Relaxed surfaces of MgSbCa (P4/nmm)

Miller indices refer to the conventional cell with roughly a = 4.5 Å, c = 7.6 Å. A slab's termination, or an adsorbate's site, needn't be the most stable one. Unless it was free, the lattice is the bulk crystal's, which may come from another functional.

A (112) slab (10 Ca, 10 Mg and 10 Sb atoms, net moment 1.6 μB), relaxed in r2SCAN+rVV10:
30
Lattice="6.3004 0 0 0 10.2203 0 0 0 25.9603" pbc="T T F"
Ca 1.575 3.397 7.587
Mg 0.078 6.42 7.771
Mg 3.072 6.42 7.771
Sb 4.725 8.781 7.925
Sb 4.725 4.084 8.239
Ca 1.575 9.252 8.365
Ca 4.725 1.152 9.805
Sb 1.575 1.641 10.059
Sb 1.575 6.822 10.536
Mg 0.045 4.283 10.711
Mg 3.105 4.283 10.711
Ca 4.725 7.494 10.895
Ca 1.575 9.523 12.403
Sb 4.725 10.034 12.836
Mg 0.111 2.452 12.98
Mg 3.039 2.452 12.98
Sb 4.725 5.092 13.125
Ca 1.575 5.602 13.557
Ca 4.725 7.631 15.065
Mg 0.045 0.622 15.249
Mg 3.105 0.622 15.249
Sb 1.575 8.303 15.425
Sb 1.575 3.264 15.901
Ca 4.725 3.753 16.155
Ca 1.575 5.873 17.596
Sb 4.725 0.821 17.722
Sb 4.725 6.344 18.035
Mg 0.078 8.706 18.189
Mg 3.072 8.706 18.189
Ca 1.575 1.508 18.373

A (103) slab (10 Ca, 10 Mg and 10 Sb atoms, net moment 1.1 μB), relaxed in r2SCAN+rVV10 with the first 10 atoms held:
30
Lattice="4.455 0 0 0 15.6009 0 0 0 25.3612" pbc="T T F"
Ca 2.228 2.687 10.824
Mg 0 7.968 10.957
Mg 2.228 6.059 12.106
Ca 0 11.34 12.239
Sb 0 1.221 12.708
Sb 2.228 8.989 12.653
Ca 2.228 14.471 13.122
Mg 0 4.151 13.255
Mg 2.228 2.243 14.404
Ca 0 7.523 14.537
Mg 2.228 13.937 7.413
Ca 0 3.148 7.564
Sb 2.228 1.098 8.181
Mg 0 12.021 8.277
Ca 2.228 6.635 8.401
Sb 0 9.102 8.352
Mg 2.228 10.015 9.8
Ca 0 15.113 9.759
Sb 0 5.079 10.22
Sb 2.228 12.811 10.444
Sb 0 13 14.917
Sb 2.228 5.132 15.141
Mg 0 0.196 15.561
Ca 2.228 10.699 15.602
Sb 2.228 1.108 17.01
Ca 0 3.576 16.96
Mg 2.228 13.791 17.084
Sb 0 9.112 17.181
Ca 2.228 7.062 17.797
Mg 0 11.875 17.948

A (105) slab (14 Ca, 14 Mg and 14 Sb atoms, net moment 4.1 μB), relaxed in r2SCAN+rVV10 with the first 14 atoms held:
42
Lattice="4.455 0 0 0 23.6843 0 0 0 25.6759" pbc="T T F"
Mg 2.228 9.019 10.946
Mg 0 6.924 11.703
Sb 2.228 11.787 12.051
Ca 0 14.174 12.101
Ca 2.228 21.264 12.061
Sb 0 23.651 12.111
Mg 2.228 4.829 12.46
Mg 0 2.734 13.216
Sb 2.228 7.597 13.565
Ca 0 9.984 13.615
Ca 2.228 17.074 13.575
Sb 0 19.461 13.625
Mg 2.228 0.639 13.973
Mg 0 22.229 14.73
Ca 0 2.758 7.489
Sb 2.228 0.755 7.717
Mg 2.228 17.485 8.048
Ca 0 22.354 8.512
Mg 0 15.38 8.564
Ca 2.228 6.124 8.995
Sb 2.228 20.145 9.157
Sb 0 8.554 9.314
Mg 2.228 13.402 9.29
Mg 0 11.388 9.98
Ca 0 18.399 10.458
Ca 2.228 1.756 10.559
Sb 0 4.229 10.576
Sb 2.228 16.002 10.714
Sb 0 15.246 14.962
Sb 2.228 3.335 15.1
Ca 0 5.808 15.116
Ca 2.228 12.849 15.218
Mg 2.228 19.86 15.696
Mg 0 17.846 16.386
Sb 2.228 22.694 16.362
Sb 0 11.102 16.519
Ca 0 1.439 16.681
Mg 2.228 15.867 17.112
Ca 2.228 8.894 17.164
Mg 0 13.763 17.627
Sb 0 6.809 17.959
Ca 2.228 4.806 18.187

A (104) slab (12 Ca, 12 Mg and 12 Sb atoms, net moment 6.7 μB), relaxed in r2SCAN+rVV10 with the first 12 atoms held:
36
Lattice="4.455 0 0 0 19.553 0 0 0 25.1045" pbc="T T F"
Sb 0 4.527 11.206
Mg 2.228 9.402 11.177
Ca 2.228 2.144 11.341
Ca 0 14.631 11.93
Mg 0 7.372 12.094
Sb 2.228 12.247 12.065
Sb 0 0.467 13.04
Mg 2.228 5.342 13.011
Ca 2.228 17.637 13.174
Ca 0 10.57 13.764
Mg 0 3.312 13.927
Sb 2.228 8.187 13.898
Mg 2.228 17.734 7.431
Ca 2.228 10.44 7.841
Sb 0 12.799 7.836
Mg 0 15.735 8.072
Ca 0 2.943 8.232
Sb 2.228 0.854 8.521
Sb 0 8.573 9.259
Mg 2.228 13.548 9.396
Ca 2.228 6.202 9.468
Ca 0 18.65 9.912
Mg 0 11.344 10.337
Sb 2.228 16.28 10.303
Mg 2.228 1.37 14.768
Sb 0 15.987 14.801
Ca 2.228 13.618 15.192
Ca 0 6.512 15.637
Mg 0 18.72 15.709
Sb 2.228 4.142 15.845
Sb 0 11.86 16.584
Ca 2.228 9.772 16.872
Mg 2.228 16.533 17.033
Ca 0 2.274 17.263
Sb 2.228 19.468 17.269
Mg 0 14.534 17.673

A (105) slab (14 Ca, 14 Mg and 14 Sb atoms, net moment 6.4 μB), relaxed in r2SCAN+rVV10 with the first 13 atoms held:
42
Lattice="4.455 0 0 0 23.6843 0 0 0 25.2676" pbc="T T F"
Mg 2.228 0.639 10.946
Mg 0 22.229 11.703
Sb 2.228 3.407 12.051
Ca 0 5.794 12.101
Ca 2.228 12.884 12.061
Sb 0 15.271 12.111
Mg 2.228 20.134 12.46
Mg 0 18.039 13.216
Ca 0 1.604 13.615
Ca 2.228 8.694 13.575
Sb 0 11.081 13.625
Sb 2.228 22.901 13.565
Mg 2.228 15.944 13.973
Ca 0 18.061 7.48
Ca 2.228 1.972 7.698
Sb 2.228 16.074 7.701
Sb 0 4.323 7.893
Mg 2.228 9.321 7.892
Mg 0 7.239 8.372
Ca 0 14.031 8.55
Sb 0 0.001 8.976
Ca 2.228 21.302 8.985
Sb 2.228 11.843 9.184
Mg 2.228 4.933 9.507
Mg 0 2.665 10.265
Ca 0 10.038 10.394
Sb 2.228 7.588 10.588
Ca 2.228 17.071 10.561
Sb 0 19.496 10.552
Mg 0 13.769 14.678
Sb 0 6.881 14.938
Ca 2.228 4.531 15.224
Sb 2.228 18.644 15.2
Ca 0 21.07 15.185
Mg 2.228 11.446 15.733
Sb 2.228 14.298 16.341
Mg 0 9.456 16.412
Ca 0 16.692 16.518
Sb 0 2.732 16.55
Ca 2.228 0.62 16.664
Mg 2.228 7.506 17.143
Mg 0 5.461 17.672

A (106) slab (16 Ca, 16 Mg and 16 Sb atoms, net moment 6 μB), relaxed in r2SCAN+rVV10 with the first 18 atoms held:
48
Lattice="4.455 0 0 0 27.9154 0 0 0 24.7131" pbc="T T F"
Ca 2.228 1.502 10.602
Sb 0 3.882 10.782
Mg 0 10.852 10.751
Mg 2.228 8.719 11.393
Sb 2.228 15.688 11.363
Ca 0 18.069 11.542
Ca 2.228 25.151 11.887
Mg 0 6.586 12.035
Sb 0 27.532 12.066
Sb 2.228 11.423 12.647
Mg 2.228 4.453 12.678
Ca 0 13.803 12.827
Ca 2.228 20.885 13.171
Mg 0 2.32 13.32
Sb 0 23.266 13.35
Sb 2.228 7.157 13.931
Mg 2.228 0.187 13.962
Ca 0 9.537 14.111
Ca 0 2.627 7.582
Sb 2.228 0.625 7.707
Mg 2.228 21.602 7.671
Mg 0 19.48 8.07
Ca 2.228 10.25 8.177
Ca 0 26.429 8.418
Sb 0 12.626 8.476
Mg 2.228 17.468 8.674
Sb 2.228 24.189 8.927
Mg 0 15.447 9.238
Ca 2.228 5.807 9.269
Sb 0 8.225 9.395
Ca 0 22.379 10.129
Mg 2.228 13.067 10.168
Sb 2.228 19.969 10.257
Sb 0 18.985 14.456
Mg 0 25.887 14.545
Ca 2.228 16.575 14.584
Sb 2.228 2.813 15.318
Ca 0 5.232 15.444
Mg 2.228 23.507 15.475
Sb 0 14.765 15.786
Mg 0 21.486 16.039
Sb 2.228 26.328 16.237
Ca 2.228 12.525 16.295
Ca 0 0.788 16.536
Mg 2.228 19.474 16.643
Sb 0 10.414 17.006
Mg 0 17.352 17.043
Ca 2.228 8.411 17.131

A (213) slab (14 Ca, 14 Mg and 14 Sb atoms, net moment 5.8 μB), relaxed in r2SCAN+rVV10:
42
Lattice="9.9618 0 0 -1.9924 10.0243 0 0 0 25.4164" pbc="T T F"
Mg 7.952 9.877 7.422
Ca 6.932 6.746 7.604
Sb -0.031 7.801 7.945
Mg 3.141 0.471 8.148
Sb 1.031 2.414 8.144
Ca 3.893 3.969 8.174
Mg 5.894 1.163 8.844
Ca 2.969 7.86 9.022
Sb 6.9 3.952 9.355
Sb 5.917 9.113 9.48
Ca -0.007 5.18 9.681
Mg 8.879 1.83 9.973
Ca -0.986 8.994 10.745
Mg 2.032 2.354 10.843
Sb 2.961 5.195 10.972
Sb 4.01 0.2 11.204
Ca 5.928 6.418 11.335
Mg 5.068 3.005 11.547
Mg 7.97 3.564 12.294
Ca 6.979 0.138 12.389
Sb -1.017 6.375 12.627
Sb 0.021 1.347 12.789
Ca 1.987 7.584 13.027
Mg 0.995 4.158 13.122
Mg 3.898 4.717 13.869
Ca 3.038 1.304 14.081
Sb 4.956 7.521 14.212
Sb 6.004 2.527 14.444
Mg 6.934 5.368 14.573
Ca 7.96 8.752 14.672
Mg 0.087 5.892 15.443
Ca 8.973 2.541 15.736
Sb 1.056 8.633 15.936
Sb 2.066 3.77 16.061
Ca 4.004 9.886 16.395
Mg 3.071 6.559 16.572
Ca 5.073 3.752 17.243
Sb 7.934 5.308 17.272
Mg 5.825 7.251 17.268
Sb 7.004 9.945 17.472
Ca 2.034 0.976 17.813
Mg -0.979 7.869 17.994

A (213) slab (14 Ca, 14 Mg and 14 Sb atoms, net moment 9.5 μB), relaxed in r2SCAN+rVV10:
42
Lattice="9.9618 0 0 -1.9924 10.0243 0 0 0 25.4164" pbc="T T F"
Mg 7.978 9.863 7.388
Ca 7.037 6.72 7.676
Sb 0.02 7.799 7.943
Sb 1.035 2.429 8.106
Mg 3.15 0.484 8.179
Ca 3.913 3.935 8.259
Mg 5.878 1.155 8.909
Ca 2.964 7.869 9.105
Sb 6.94 3.924 9.463
Sb 5.937 9.078 9.465
Ca 0.019 5.19 9.713
Mg 8.909 1.799 9.92
Ca -0.983 8.947 10.748
Mg 2.054 2.342 10.797
Sb 2.967 5.219 11.042
Sb 3.986 0.153 11.216
Ca 5.965 6.428 11.37
Mg 5 2.977 11.543
Mg 7.952 3.579 12.315
Ca 6.963 0.118 12.355
Sb -0.019 1.372 12.708
Sb -0.977 6.35 12.709
Mg 1.013 4.143 13.102
Ca 2.002 7.604 13.062
Mg 3.966 4.745 13.873
Ca 3.001 1.294 14.046
Sb 4.98 7.569 14.2
Sb 5.998 2.502 14.374
Mg 6.912 5.38 14.62
Ca 7.956 8.799 14.668
Mg 0.057 5.923 15.496
Ca 8.947 2.532 15.704
Sb 2.026 3.798 15.954
Sb 1.036 8.668 15.951
Ca 4.009 9.877 16.312
Mg 3.087 6.567 16.508
Ca 5.053 3.787 17.157
Mg 5.815 7.238 17.238
Sb 7.931 5.293 17.311
Sb 6.954 9.947 17.473
Ca 1.928 1.002 17.741
Mg -1.005 7.883 18.028
